Relaxed point defects in In2S3 (I41/amd)

Each is one defect in a periodic cell, named by the atoms that it adds and removes. Nearby atoms may have rearranged, and its site needn't be the most stable one. Unless it was free, the lattice is the bulk crystal's, which may come from another functional.

One interstitial H atom (HIn32S48, charge +1), loosely relaxed in r2SCAN:
81
Lattice="-7.6782 -7.6782 0 7.6782 -7.6782 0 -3.8391 -3.8391 16.3265" pbc="T T T"
S -1.849 -13.477 0.046
S 1.87 -13.478 0.047
In 0.007 -7.677 0.009
S -1.867 -5.759 0.034
S 1.885 -5.76 0.038
In -3.837 -9.562 1.438
In 3.86 -9.562 1.44
S 0.012 -15.249 2.515
S 0.011 -11.768 2.547
S 0.01 -3.889 2.518
S 0.007 -7.56 2.555
In -1.952 -13.363 2.688
In 1.959 -13.382 2.697
In -1.762 -5.729 2.692
In 1.776 -5.733 2.699
S -3.885 -11.62 2.849
S -3.819 -7.507 2.847
S 3.841 -7.504 2.847
S -3.78 -3.948 2.844
H -7.656 -8.865 2.948
S -2.094 -13.429 5.315
S -5.568 -5.754 5.317
S -2.076 -5.744 5.319
S 2.094 -5.743 5.321
In -3.846 -11.361 5.526
In 3.863 -11.363 5.511
In -3.814 -7.808 5.517
In 3.839 -7.807 5.515
S -5.664 -9.572 5.625
S -2.003 -9.599 5.631
S 2.023 -9.596 5.618
S 5.684 -9.576 5.623
In 0.007 -13.428 6.669
In 0.009 -5.75 6.693
S 3.853 -11.461 8.144
S -3.826 -7.725 8.149
S 3.844 -7.726 8.147
S -7.666 -11.454 8.19
S -3.838 -11.454 8.156
S 0.008 -11.467 8.185
In -9.586 -9.589 8.174
In -5.76 -9.574 8.175
In -1.909 -9.596 8.179
In 1.922 -9.599 8.163
S -7.676 -7.715 8.186
S 0.013 -7.727 8.188
In -3.831 -13.434 9.656
In -3.826 -5.753 9.655
S -9.506 -9.604 10.712
S -5.844 -9.585 10.715
S -1.811 -9.597 10.716
S 1.849 -9.609 10.705
In -7.661 -11.373 10.845
In 0.013 -11.38 10.844
In -7.69 -7.822 10.847
In 0.029 -7.828 10.845
S -5.915 -13.439 11.016
S -1.745 -13.439 11.016
S 1.75 -13.444 10.991
S -1.724 -5.766 10.991
S 0 -15.2 13.498
S -7.667 -11.698 13.491
S 0.011 -11.698 13.492
S 0.023 -7.525 13.498
In -5.602 -13.451 13.645
In -2.05 -13.441 13.646
In -5.612 -5.781 13.601
In -2.042 -5.776 13.6
S -3.83 -3.936 13.68
S -3.824 -15.287 13.791
S -3.831 -11.615 13.8
S -3.826 -7.601 13.76
In -7.668 -9.614 14.836
In 0.005 -9.614 14.839
In -3.83 -3.848 16.185
In -3.822 -15.387 16.32
S -5.678 -13.462 16.32
S -1.977 -13.459 16.323
In -3.827 -7.701 16.289
S -5.676 -5.745 16.28
S -1.98 -5.744 16.278

One interstitial H atom (HIn32S48, charge -1), loosely relaxed in r2SCAN:
81
Lattice="-7.6782 -7.6782 0 7.6782 -7.6782 0 -3.8391 -3.8391 16.3265" pbc="T T T"
S -1.866 -13.461 0.001
In -0.107 -11.464 0.049
In -0.099 -7.682 0.043
S -1.862 -5.689 0
S -2.019 -9.574 0.088
In 3.811 -9.573 1.444
In -4.189 -9.577 1.676
S 0.064 -15.262 2.481
S 0.069 -3.884 2.479
In 1.867 -13.423 2.621
S 0.055 -11.623 2.565
S 0.06 -7.528 2.561
In 1.871 -5.725 2.622
In -1.711 -13.498 2.705
In -1.705 -5.653 2.7
S -3.685 -11.843 2.814
H -5.564 -9.58 2.796
S 3.87 -7.549 2.844
S -3.687 -7.306 2.81
S -3.804 -3.926 2.838
S -5.573 -5.727 5.309
S -2.036 -5.694 5.348
S 2.108 -5.744 5.311
S -2.039 -13.456 5.351
In -3.8 -11.378 5.396
In -3.802 -7.769 5.392
In 3.839 -11.352 5.469
In 3.838 -7.794 5.483
S -5.62 -9.575 5.59
S -1.985 -9.574 5.581
S 2.012 -9.575 5.631
S 5.671 -9.573 5.628
In 0.041 -13.421 6.684
In 0.043 -5.731 6.683
S -3.815 -11.453 8.089
S 3.851 -11.441 8.133
In -5.713 -9.57 8.126
In -1.906 -9.571 8.121
S -3.814 -7.696 8.082
S 3.847 -7.714 8.147
S -7.636 -11.432 8.178
S 0.009 -11.444 8.183
In -9.573 -9.578 8.155
In 1.938 -9.583 8.17
S -7.647 -7.715 8.184
S 0.024 -7.71 8.181
In -3.858 -13.399 9.63
In -3.856 -5.752 9.617
S -9.461 -9.587 10.687
S -5.801 -9.561 10.677
S -1.829 -9.564 10.663
S 1.826 -9.597 10.707
In -7.607 -11.354 10.824
In -0.028 -11.364 10.834
In -7.65 -7.794 10.836
In 0.023 -7.797 10.832
S -1.746 -5.735 10.937
S -5.923 -13.417 11.013
S -1.784 -13.42 11.005
S 1.733 -13.413 10.969
S -7.719 -11.644 13.442
S -0.049 -7.507 13.445
S -0.056 -15.167 13.463
S -0.064 -11.667 13.465
In -2.168 -5.73 13.499
In -2.145 -13.419 13.643
In -5.689 -5.736 13.639
S 3.747 -11.562 13.676
S -3.925 -7.582 13.675
S -3.936 -15.233 13.83
In -5.737 -13.417 13.763
S -3.935 -11.602 13.825
In -7.671 -9.577 14.83
In 0.006 -9.575 14.829
S -2.001 -5.73 16.061
In -11.488 -11.497 16.234
In -3.808 -7.64 16.235
S -1.981 -17.235 16.297
S -2.023 -13.416 16.292
S -1.982 -9.588 16.298
S -5.723 -5.731 16.268
